Relaxed surfaces of Hf3ZrNC3 (P63mc)

Miller indices refer to the conventional cell with roughly a = 3.3 Å, c = 21.7 Å. A slab's termination, or an adsorbate's site, needn't be the most stable one. Unless it was free, the lattice is the bulk crystal's, which may come from another functional.

A (10-10) slab (24 C, 24 Hf, 8 N and 8 Zr atoms), relaxed in r2SCAN:
64
Lattice="3.2642 0 0 0 21.5559 0 0 0 31.0189" pbc="T T F"
Zr 0 16.201 7.843
N 1.632 14.711 8.538
C 1.632 17.589 8.469
Hf 0 13.567 9.547
Hf 0 18.843 9.557
C 1.632 12.191 10.36
Zr 1.632 16.198 10.443
C 1.632 20.211 10.384
Hf 0 10.876 11.308
N 0 14.708 11.333
C 0 17.57 11.369
Hf 0 21.472 11.382
C 1.632 9.505 12.149
C 1.632 1.317 12.239
Hf 1.632 13.478 12.289
Hf 1.632 18.833 12.319
Hf 0 8.214 13.114
C 0 12.151 13.141
Hf 0 2.545 13.214
C 0 20.213 13.219
Zr 0 16.195 13.263
C 1.632 6.831 13.945
N 1.632 3.855 14.084
Hf 1.632 10.788 14.089
Hf 1.632 21.49 14.145
N 1.632 14.711 14.156
C 1.632 17.513 14.229
Zr 0 5.444 14.77
C 0 1.36 15.046
C 0 9.449 14.964
Hf 0 13.463 15.065
Hf 0 18.852 15.117
Hf 1.632 8.074 15.902
Hf 1.632 2.685 15.954
C 1.632 12.138 15.973
C 1.632 20.227 16.055
Zr 1.632 16.222 16.249
C 0 6.735 16.79
Hf 0 0.01 16.93
N 0 3.933 16.863
Hf 0 10.712 16.874
N 0 14.632 16.935
C 0 17.609 17.074
Zr 1.632 5.417 17.756
C 1.632 9.435 17.8
Hf 1.632 13.323 17.805
C 1.632 1.373 17.878
Hf 1.632 18.992 17.905
Hf 0 2.7 18.73
Hf 0 8.055 18.7
C 0 12.095 18.78
C 0 20.282 18.87
Hf 1.632 10.694 19.637
Hf 1.632 0.098 19.711
N 1.632 3.93 19.686
C 1.632 6.792 19.65
Zr 0 5.42 20.576
C 0 9.433 20.635
C 0 1.413 20.658
Hf 1.632 2.789 21.472
Hf 1.632 8.065 21.462
N 0 3.933 22.481
C 0 6.811 22.549
Zr 1.632 5.423 23.176

A (10-18) slab (36 C, 36 Hf, 12 N and 12 Zr atoms), relaxed in r2SCAN with the first 36 atoms held:
96
Lattice="3.2642 0 0 0 31.2425 0 0 0 27.3526" pbc="T T F"
N 1.632 12.204 11.624
N 1.632 27.825 11.624
C 0 0.573 11.713
C 0 16.194 11.713
Hf 1.632 2.182 12.036
Hf 1.632 25.574 11.994
Zr 0 13.912 12.051
C 0 3.797 12.365
C 1.632 23.329 12.37
Hf 1.632 5.377 12.656
Hf 1.632 20.998 12.656
C 0 7.026 13.02
C 1.632 18.736 13.015
Hf 1.632 8.588 13.294
Hf 1.632 16.439 13.336
Zr 0 28.17 13.351
N 0 10.157 13.574
N 0 25.779 13.574
C 1.632 14.148 13.664
C 1.632 29.769 13.664
Hf 0 23.528 13.944
Hf 0 0.136 13.986
Zr 1.632 11.866 14.001
C 1.632 1.751 14.315
C 0 21.283 14.321
Hf 0 3.33 14.606
Hf 0 18.952 14.606
C 1.632 4.98 14.971
C 0 16.69 14.965
Hf 0 6.542 15.244
Hf 0 14.393 15.286
Zr 1.632 26.123 15.302
N 1.632 8.111 15.525
N 1.632 23.732 15.525
C 0 12.102 15.614
C 0 27.723 15.614
Zr 1.632 3.054 7.658
C 0 4.548 7.774
N 1.632 0.561 7.94
Hf 1.632 6.297 8.217
Hf 1.632 29.687 8.323
C 0 7.86 8.437
C 1.632 27.435 8.513
Hf 1.632 9.495 8.861
Hf 1.632 25.11 8.881
C 0 11.105 9.129
C 1.632 22.841 9.143
Zr 0 0.973 9.395
Hf 1.632 20.542 9.547
Hf 1.632 12.685 9.551
N 0 29.847 9.642
N 0 14.225 9.668
C 1.632 2.671 9.78
C 1.632 18.217 9.799
Hf 0 27.599 9.996
Hf 0 4.221 10.137
Zr 1.632 15.97 10.12
C 0 25.342 10.318
C 1.632 5.853 10.374
Hf 0 7.427 10.741
Hf 0 23.045 10.655
C 1.632 9.073 11.035
C 0 20.753 10.957
Hf 0 18.452 11.336
Hf 0 10.628 11.402
Zr 1.632 30.198 11.445
Zr 0 9.808 15.907
Hf 1.632 29.324 15.912
Hf 1.632 21.533 15.959
C 1.632 19.253 16.346
C 0 30.937 16.297
Hf 1.632 1.267 16.536
Hf 1.632 16.929 16.622
C 0 2.916 16.938
C 1.632 14.665 17.005
Hf 1.632 4.477 17.12
Zr 0 24.039 17.199
Hf 1.632 12.365 17.28
N 0 21.768 17.398
N 0 6.005 17.452
C 1.632 25.596 17.634
C 1.632 10.097 17.652
Hf 0 19.417 17.738
Hf 0 27.29 17.812
Zr 1.632 7.821 17.926
C 0 17.21 18.165
C 1.632 28.875 18.234
Hf 0 14.858 18.411
Hf 0 30.485 18.452
C 0 12.574 18.802
C 1.632 0.922 18.887
Hf 0 2.449 19.045
Hf 0 10.348 19.042
N 1.632 4.217 19.436
C 0 7.938 19.422
Zr 0 5.727 19.564

A (10-19) slab (36 C, 36 Hf, 12 N and 12 Zr atoms), relaxed in r2SCAN with the first 39 atoms held:
96
Lattice="3.2642 0 0 1.6321 33.3458 0 0 0 26.961" pbc="T T F"
C 1.632 8.58 11.415
Hf 3.264 27.156 11.475
C 3.264 0.058 11.56
C 3.264 24.893 11.72
Hf 3.264 10.124 11.78
Hf 3.264 22.549 11.869
Hf 1.632 1.645 11.976
C 3.264 20.271 12.094
N 1.632 11.674 12.151
Hf 3.264 17.958 12.281
C 3.264 3.238 12.399
C 3.264 15.652 12.474
Zr 3.264 13.354 12.678
Hf 1.632 4.798 12.782
Zr 1.632 29.668 12.982
N 1.632 27.268 13.065
C 3.264 6.423 13.243
Hf 1.632 24.999 13.303
C 3.264 31.247 13.388
C 1.632 22.736 13.547
Hf 1.632 7.967 13.607
Hf 1.632 20.392 13.696
Hf 1.632 32.834 13.804
C 1.632 18.114 13.922
N 3.264 9.517 13.979
Hf 1.632 15.801 14.108
C 1.632 1.081 14.226
C 1.632 13.495 14.302
Zr 1.632 11.198 14.505
Hf 3.264 2.641 14.61
Zr 3.264 27.511 14.81
N 3.264 25.111 14.892
C 1.632 4.266 15.07
Hf 3.264 22.842 15.13
C 1.632 29.09 15.215
Hf 3.264 5.81 15.435
C 3.264 20.58 15.375
Hf 3.264 18.236 15.523
Hf 3.264 30.677 15.631
Zr 1.632 2.771 7.656
N 1.632 0.267 7.791
C 3.264 4.259 7.862
C 3.264 29.22 8.125
Hf 3.264 31.484 8.06
Hf 3.264 26.893 8.342
Hf 1.632 5.969 8.409
C 3.264 24.616 8.481
C 3.264 7.521 8.718
Hf 3.264 22.357 8.731
C 3.264 20.052 8.888
Zr 3.264 17.99 8.992
Hf 1.632 9.112 9.231
Zr 3.264 0.601 9.267
N 1.632 31.56 9.387
C 3.264 10.713 9.583
Hf 1.632 29.3 9.607
C 1.632 2.264 9.758
C 1.632 27.033 9.792
Hf 1.632 24.735 10.002
Hf 1.632 12.262 10.103
Hf 3.264 3.788 10.198
C 1.632 22.436 10.165
N 3.264 13.783 10.339
Hf 1.632 20.182 10.445
C 1.632 5.408 10.541
C 1.632 17.774 10.485
Zr 1.632 15.431 10.867
Hf 3.264 6.953 10.996
Zr 3.264 31.805 11.198
N 3.264 29.404 11.272
N 1.632 7.342 15.806
C 3.264 15.974 15.825
Hf 3.264 13.672 15.984
C 1.632 32.259 16.079
C 3.264 11.389 16.232
Hf 1.632 0.483 16.429
Zr 3.264 9.107 16.36
N 1.632 23.015 16.625
Zr 1.632 25.267 16.57
Hf 1.632 20.66 16.797
C 3.264 2.134 16.92
C 1.632 18.444 17.108
C 3.264 26.813 17.087
Hf 1.632 16.104 17.239
Hf 1.632 3.632 17.425
Hf 1.632 28.504 17.389
C 1.632 13.795 17.522
Hf 1.632 11.564 17.637
N 3.264 5.535 17.688
Zr 1.632 6.936 17.913
C 1.632 9.145 17.875
C 3.264 30.015 17.876
Hf 1.632 31.683 18.22
C 3.264 33.166 18.68
Hf 3.264 1.519 19.048
N 1.632 2.793 19.281

A (10-16) slab (30 C, 30 Hf, 10 N and 10 Zr atoms), relaxed in r2SCAN with the first 28 atoms held:
80
Lattice="3.2642 0 0 0 27.4288 0 0 0 25.8221" pbc="T T F"
C 0 21.73 11.013
Hf 1.632 26.605 11.251
Hf 0 19.502 11.657
C 1.632 24.436 11.943
Zr 0 1.938 12.226
C 1.632 3.566 12.308
C 0 17.281 12.308
Hf 0 5.204 12.398
C 1.632 6.85 12.494
Hf 0 8.455 12.557
Hf 1.632 22.169 12.557
C 1.632 10.139 12.684
Hf 0 11.725 12.732
N 1.632 13.318 12.787
N 0 27.032 12.787
Zr 0 15.07 12.966
C 1.632 19.982 13.234
Hf 0 24.857 13.473
Hf 1.632 17.753 13.879
C 0 22.688 14.165
Zr 1.632 0.19 14.447
C 0 1.818 14.529
C 1.632 15.533 14.529
Hf 1.632 3.456 14.619
C 0 5.102 14.715
Hf 1.632 6.707 14.779
Hf 0 20.421 14.779
C 0 8.391 14.905
C 1.632 0.24 7.622
C 1.632 6.933 7.855
Zr 0 5.433 7.95
Hf 0 8.71 8.04
C 1.632 10.29 8.029
C 0 20.435 8.075
Hf 0 11.954 8.216
C 1.632 13.572 8.253
Hf 1.632 25.678 8.293
Hf 0 15.19 8.436
N 1.632 16.697 8.378
N 0 3.221 8.573
Zr 0 18.446 8.576
Hf 0 0.991 8.792
C 1.632 23.557 8.853
Hf 1.632 21.236 9.27
C 0 26.153 9.689
Zr 1.632 3.572 9.943
C 0 5.391 10.121
C 1.632 18.978 10.135
Hf 1.632 6.935 10.238
C 0 8.599 10.235
Hf 0 23.867 10.325
Hf 1.632 10.188 10.374
C 0 11.869 10.435
N 0 15.047 10.531
N 1.632 1.377 10.574
Hf 1.632 13.448 10.568
Zr 1.632 16.841 10.777
Hf 1.632 9.981 14.913
N 0 11.56 15.046
N 1.632 25.299 15.009
Zr 1.632 13.297 15.165
C 0 18.253 15.555
Hf 1.632 23.218 15.647
Hf 0 15.986 16.078
C 1.632 20.984 16.532
Zr 0 25.906 16.626
Hf 0 1.725 16.77
C 0 13.817 16.844
C 1.632 0.018 16.856
Hf 0 4.976 16.937
C 1.632 3.33 16.953
Hf 1.632 18.533 16.995
C 1.632 6.652 17.127
Hf 0 8.209 17.069
N 0 23.603 17.134
N 1.632 9.925 17.224
Zr 0 11.447 17.254
C 1.632 16.417 17.568
Hf 0 21.68 17.76
Hf 1.632 14.371 18.137

A (10-17) slab (30 C, 30 Hf, 10 N and 10 Zr atoms), relaxed in r2SCAN with the first 30 atoms held:
80
Lattice="3.2642 0 0 1.6321 29.2613 0 0 0 25.1966" pbc="T T F"
C 1.632 9.595 10.662
Hf 3.264 11.173 10.831
C 3.264 16.745 10.829
N 1.632 12.757 11.006
C 1.632 23.907 11.009
Zr 3.264 14.49 11.318
Hf 1.632 21.6 11.449
Zr 3.264 28.802 11.665
C 3.264 1.158 11.87
C 1.632 19.368 11.958
N 3.264 26.432 12.047
Hf 1.632 2.785 12.084
C 3.264 4.418 12.305
Hf 1.632 17.097 12.432
Hf 1.632 6.014 12.49
Hf 3.264 24.21 12.566
C 3.264 7.684 12.744
Hf 1.632 9.261 12.913
C 1.632 14.833 12.912
N 3.264 10.845 13.088
C 3.264 21.996 13.091
Zr 1.632 12.579 13.4
Hf 3.264 19.689 13.532
Zr 1.632 26.891 13.747
C 3.264 17.456 14.04
C 3.264 28.508 13.953
N 1.632 24.52 14.129
Hf 3.264 0.873 14.167
C 1.632 2.507 14.387
Hf 3.264 15.185 14.514
Zr 1.632 3.37 7.656
C 3.264 4.878 7.674
C 1.632 22.873 7.919
Hf 1.632 6.633 8.006
N 1.632 0.981 8.087
C 3.264 8.22 8.118
Hf 1.632 9.849 8.43
Hf 1.632 20.848 8.413
C 3.264 11.494 8.584
Hf 3.264 28.091 8.632
C 1.632 18.543 8.825
Hf 1.632 13.092 8.894
N 3.264 14.633 8.92
C 3.264 25.983 8.962
Hf 3.264 23.573 9.171
Zr 1.632 16.389 9.254
Zr 3.264 1.427 9.521
C 1.632 3.141 9.805
C 3.264 21.208 9.818
N 1.632 28.372 9.937
Hf 3.264 4.697 10.055
C 1.632 6.341 10.185
Hf 3.264 18.95 10.335
Hf 1.632 26.065 10.414
Hf 3.264 7.928 10.451
Hf 3.264 4.094 14.549
Hf 1.632 22.369 14.699
C 1.632 5.748 14.829
Hf 3.264 7.321 14.928
N 1.632 8.859 15.138
C 3.264 12.958 15.105
C 1.632 20.115 15.238
Zr 3.264 10.664 15.471
Hf 1.632 17.844 15.609
Zr 3.264 24.962 15.787
N 3.264 22.648 16.132
C 1.632 26.522 16.125
Hf 3.264 28.227 16.173
C 1.632 15.588 16.282
C 3.264 0.576 16.484
Hf 1.632 2.207 16.59
Hf 1.632 13.152 16.556
Hf 3.264 20.418 16.608
C 3.264 3.888 16.916
Hf 1.632 5.432 16.972
C 1.632 10.941 16.954
C 3.264 18.21 17.155
N 3.264 7.193 17.254
Zr 1.632 8.718 17.263
Hf 3.264 16.156 17.59

A (10-17) slab (30 C, 30 Hf, 10 N and 10 Zr atoms), relaxed in r2SCAN with the first 29 atoms held:
80
Lattice="3.2642 0 0 1.6321 29.2613 0 0 0 25.2809" pbc="T T F"
Hf 3.264 0.684 10.699
C 1.632 13.419 10.877
Hf 3.264 14.996 11.046
C 3.264 20.568 11.045
N 1.632 16.58 11.221
C 1.632 27.731 11.225
Zr 3.264 18.314 11.534
Hf 1.632 25.424 11.665
Zr 1.632 3.364 11.881
C 3.264 4.981 12.086
C 1.632 23.191 12.174
N 1.632 0.994 12.263
Hf 1.632 6.608 12.3
C 3.264 8.242 12.521
Hf 1.632 20.92 12.647
Hf 1.632 9.837 12.706
Hf 3.264 28.034 12.782
C 3.264 11.507 12.96
Hf 1.632 13.084 13.129
C 1.632 18.656 13.127
N 3.264 14.669 13.304
C 3.264 25.819 13.307
Zr 1.632 16.402 13.616
Hf 3.264 23.512 13.747
Zr 3.264 1.453 13.963
C 1.632 3.07 14.168
C 3.264 21.279 14.256
N 1.632 28.343 14.345
Hf 3.264 4.696 14.383
Hf 1.632 29.071 7.661
Zr 1.632 7.191 7.88
C 3.264 8.696 7.895
C 1.632 27.012 8.08
Hf 1.632 10.456 8.225
N 1.632 4.799 8.299
C 3.264 12.045 8.332
Hf 1.632 13.674 8.646
Hf 1.632 24.741 8.599
Hf 1.632 2.771 8.684
C 3.264 15.327 8.798
C 1.632 0.337 9.019
C 1.632 22.451 9.007
Hf 1.632 16.918 9.107
N 3.264 18.481 9.129
Zr 1.632 20.238 9.452
Hf 3.264 27.306 9.6
Zr 3.264 5.263 9.78
C 1.632 6.955 10.033
C 3.264 25.055 9.989
N 3.264 2.9 10.099
Hf 3.264 8.526 10.273
C 1.632 10.162 10.405
Hf 3.264 22.794 10.523
Hf 3.264 11.756 10.665
C 1.632 6.318 14.643
Hf 3.264 7.912 14.772
Hf 3.264 19.069 14.796
Hf 1.632 26.202 14.873
C 1.632 9.57 15.052
Hf 3.264 11.146 15.141
C 3.264 16.759 15.289
N 1.632 12.682 15.363
C 1.632 23.968 15.413
Zr 3.264 14.507 15.715
Zr 3.264 28.769 15.991
Hf 1.632 21.576 16.062
C 3.264 1.097 16.316
C 1.632 19.2 16.279
N 3.264 26.594 16.317
Hf 1.632 2.787 16.393
C 3.264 4.395 16.709
Hf 1.632 17.101 16.671
Hf 1.632 6.022 16.824
Hf 3.264 24.324 16.782
C 3.264 7.713 17.143
Hf 1.632 9.247 17.191
C 1.632 14.699 17.208
C 3.264 22.31 17.31
N 3.264 11.023 17.473
Zr 1.632 12.527 17.503

A (10-16) slab (30 C, 30 Hf, 10 N and 10 Zr atoms), relaxed in r2SCAN with the first 24 atoms held:
80
Lattice="3.2642 0 0 0 27.4288 0 0 0 25.702" pbc="T T F"
Zr 0 8.078 11.031
C 1.632 12.99 11.299
Hf 0 17.864 11.537
Hf 1.632 10.761 11.943
C 0 15.696 12.229
Zr 1.632 20.627 12.512
C 1.632 8.54 12.594
C 0 22.255 12.594
Hf 1.632 23.893 12.684
Hf 0 13.429 12.843
C 0 25.539 12.78
Hf 1.632 27.144 12.843
C 0 1.399 12.97
Hf 1.632 2.985 13.018
N 0 4.578 13.073
N 1.632 18.292 13.073
Zr 1.632 6.33 13.252
C 0 11.242 13.52
Hf 1.632 16.116 13.759
Hf 0 9.013 14.165
C 1.632 13.948 14.451
Zr 0 18.879 14.733
C 0 6.792 14.815
C 1.632 20.507 14.815
Hf 1.632 13.928 7.625
C 0 18.952 7.941
C 0 25.631 8.14
C 1.632 11.947 8.247
Zr 1.632 24.13 8.242
C 0 1.571 8.305
Hf 1.632 27.408 8.326
Hf 1.632 3.228 8.488
C 0 4.873 8.522
Hf 0 16.997 8.533
N 0 8.038 8.623
Hf 1.632 6.483 8.703
Zr 1.632 9.781 8.831
C 0 14.63 8.881
N 1.632 21.921 8.867
Hf 1.632 19.699 9.07
Hf 0 12.408 9.755
C 1.632 17.369 9.96
Zr 0 22.272 10.239
C 0 10.272 10.367
C 1.632 24.086 10.414
Hf 0 25.634 10.523
C 1.632 27.295 10.521
Hf 0 1.459 10.653
C 1.632 3.142 10.708
Hf 1.632 15.151 10.653
Hf 0 4.716 10.83
N 1.632 6.318 10.803
N 0 20.05 10.887
Hf 0 22.15 14.883
Hf 1.632 11.726 15.037
C 1.632 23.784 15.034
Hf 0 25.384 15.046
Hf 0 1.197 15.157
C 1.632 27.051 15.197
N 1.632 2.737 15.253
N 0 16.571 15.295
Zr 0 4.64 15.487
C 1.632 9.546 15.782
Hf 0 14.504 15.925
Hf 1.632 7.208 16.622
C 1.632 4.836 16.945
C 0 12.303 16.851
Zr 1.632 17.182 16.904
C 0 18.725 17.135
Hf 1.632 20.423 17.052
Hf 0 9.914 17.18
C 0 22.03 17.24
Hf 1.632 23.66 17.232
Zr 1.632 2.737 17.401
N 1.632 14.926 17.412
C 0 25.361 17.428
Hf 1.632 26.891 17.353
N 0 1.261 17.494
C 0 7.955 17.782
Hf 1.632 13.03 18.067

A (10-11) slab (24 C, 24 Hf, 8 N and 8 Zr atoms), relaxed in r2SCAN with the first 42 atoms held:
64
Lattice="3.2642 0 0 1.6321 21.7405 0 0 0 31.1566" pbc="T T F"
Hf 1.632 12.465 11.811
Hf 3.264 20.619 11.93
Hf 3.264 7.056 12.052
Hf 1.632 17.865 12.519
C 3.264 11.077 12.579
C 1.632 5.602 12.812
C 3.264 0.145 13.046
Zr 3.264 15.092 13.106
Hf 1.632 9.565 13.331
Zr 3.264 4.161 13.573
C 3.264 19.084 13.629
N 1.632 13.494 13.847
Hf 1.632 1.288 14.147
C 3.264 8.152 14.096
C 1.632 16.288 14.213
Hf 3.264 12.097 14.614
Hf 1.632 20.251 14.733
Hf 1.632 6.689 14.855
N 3.264 2.44 15.248
Hf 3.264 17.498 15.322
C 1.632 10.709 15.382
C 3.264 5.234 15.614
C 3.264 21.518 15.849
Zr 1.632 14.725 15.909
Hf 3.264 9.197 16.134
Zr 1.632 3.793 16.376
C 1.632 18.716 16.432
N 3.264 13.127 16.649
Hf 3.264 0.921 16.949
C 1.632 7.785 16.899
C 3.264 15.921 17.016
Hf 1.632 11.73 17.417
Hf 3.264 19.883 17.536
Hf 3.264 6.321 17.658
N 1.632 2.073 18.051
Hf 1.632 17.13 18.125
C 3.264 10.342 18.185
C 1.632 4.867 18.417
C 1.632 21.151 18.652
Hf 1.632 8.829 18.937
Zr 3.264 3.425 19.179
C 3.264 18.349 19.235
Zr 3.264 15.755 7.78
N 1.632 14.172 8.284
C 1.632 17.067 8.565
Hf 3.264 12.902 9.132
C 1.632 11.409 9.788
Hf 3.264 18.196 9.789
Zr 1.632 15.435 10.34
Hf 3.264 9.986 10.597
C 1.632 19.483 10.793
N 3.264 13.824 11.032
C 1.632 8.478 11.268
C 3.264 16.708 11.419
Hf 1.632 0.582 19.676
C 3.264 7.437 19.739
Hf 1.632 19.623 20.293
Hf 1.632 5.938 20.38
N 3.264 1.746 20.792
C 3.264 4.54 21.27
C 3.264 20.797 21.383
Zr 1.632 3.071 21.925
Hf 3.264 0.389 22.432
N 1.632 1.477 23.204
